Relaxed crystal structures

Ca3Hg2Se5 (I-4m2), relaxed in r2SCAN+rVV10:
{"group": "I-4m2", "cell": {"a": 4.515, "c": 31.783}, "sites": [["Ca", "2a", 0, 0, 0], ["Ca", "4e", 0, 0, 0.3936], ["Hg", "4e", 0, 0, 0.2047], ["Se", "2c", 0, 0.5, 0.25], ["Se", "4f", 0, 0.5, 0.0532], ["Se", "4f", 0, 0.5, 0.659]]}

Mg3Cd2Se5 (I-4m2), relaxed in r2SCAN+rVV10:
{"group": "I-4m2", "cell": {"a": 4.244, "c": 29.911}, "sites": [["Mg", "2a", 0, 0, 0], ["Mg", "4e", 0, 0, 0.4029], ["Cd", "4e", 0, 0, 0.1977], ["Se", "2c", 0, 0.5, 0.25], ["Se", "4f", 0, 0.5, 0.0486], ["Se", "4f", 0, 0.5, 0.6452]]}

Mg3Hg2Te5 (I-4m2), relaxed in r2SCAN+rVV10:
{"group": "I-4m2", "cell": {"a": 4.59, "c": 32.239}, "sites": [["Mg", "2a", 0, 0, 0], ["Mg", "4e", 0, 0, 0.4012], ["Hg", "4e", 0, 0, 0.1991], ["Te", "2c", 0, 0.5, 0.25], ["Te", "4f", 0, 0.5, 0.0495], ["Te", "4f", 0, 0.5, 0.6476]]}

Mg3Hg2S5 (I-4m2), relaxed in r2SCAN+rVV10:
{"group": "I-4m2", "cell": {"a": 4.07, "c": 28.555}, "sites": [["Mg", "2a", 0, 0, 0], ["Mg", "4e", 0, 0, 0.4043], ["Hg", "4e", 0, 0, 0.1964], ["S", "2c", 0, 0.5, 0.25], ["S", "4f", 0, 0.5, 0.0479], ["S", "4f", 0, 0.5, 0.6427]]}

Mg3Zn2Te5 (I-4m2), relaxed in r2SCAN+rVV10:
{"group": "I-4m2", "cell": {"a": 4.437, "c": 31.748}, "sites": [["Mg", "2a", 0, 0, 0], ["Mg", "4e", 0, 0, 0.3952], ["Zn", "4e", 0, 0, 0.2037], ["Te", "2c", 0, 0.5, 0.25], ["Te", "4f", 0, 0.5, 0.0524], ["Te", "4f", 0, 0.5, 0.6572]]}
